Crystal record: MgY2HfO6 (P21/c)

The starting structure is a guess, made by putting other elements into a known structure and scaling its cell.

Structure relaxed by HSE06 in our DFT code. Relaxed separately: r2SCAN (our DFT code) and the machine-learned potential MACE-MPA-0.

Computing times, on virtual CPUs of a shared AMD EPYC server
Method | k-points | One run
HSE06 (our DFT code) | 5×4×3 | 53 s on 4 CPUs
HSE06 (VASP) | 3×3×2 | not given
r2SCAN (our DFT code) | 5×4×3 | 83 s on 1 CPU
MS0 (VASP) | 5×4×3 | not given
r2SCAN+D3(BJ) (our DFT code) | 5×4×3 | 47 s on 1 CPU
HISS (our DFT code) | 3×3×2 | 50 s on 2 CPUs
MACE-MPA-0 | n/a | under 1 s on 1 CPU
One run is the wall time to compute the 20-atom cell from scratch, at fixed geometry with those k-points, plus any analysis of its bands, orbitals and charges, which differs between methods. Semilocal runs correct the energies, forces and stresses of HSE06 (VASP) and HISS (our DFT code) for a coarse k-mesh, and a single run's time leaves them out.

Property | HSE06 | r2SCAN | MACE-MPA-0
Band gap (eV) | 6.50 | 5.32 | n/a
Formation energy (eV/atom) | −3.494 | −3.665 | −3.523
Volume per atom (Å³) | 12.10 | 12.09 | 12.41
Bulk modulus (GPa) | n/a | n/a | 145
Harmonic-mean electron mass (m_e) | n/a | 1.137 | n/a
Harmonic-mean hole mass (m_e) | n/a | 1.21 | n/a

In HSE06 the gap is indirect; the valence edge is mainly O p.

At 0 K, PBEsol in our DFT code finds no imaginary vibration at the zone centre.

The crystal is monoclinic (P21/c). Its primitive cell in POSCAR format:
MgY2HfO6
1.0
5.3902 0 0.038
0 5.6574 0
-5.2844 0 7.8965
O Mg Y Hf
12 2 4 2
Direct
0.1302 0.6954 0.9366
0.8698 0.3046 0.0635
0.8698 0.1954 0.5634
0.1302 0.8046 0.4366
0.2328 0.2 0.9268
0.7672 0.8 0.0732
0.7672 0.7 0.5732
0.2328 0.3 0.4268
0.3848 0.5573 0.7542
0.6152 0.4427 0.2458
0.6152 0.0573 0.7458
0.3848 0.9427 0.2542
0 0.5 0.5
0 0 0
0.2224 0.5619 0.2457
0.7776 0.4381 0.7543
0.7776 0.0619 0.2543
0.2224 0.9381 0.7457
0.5 0.5 0
0.5 0 0.5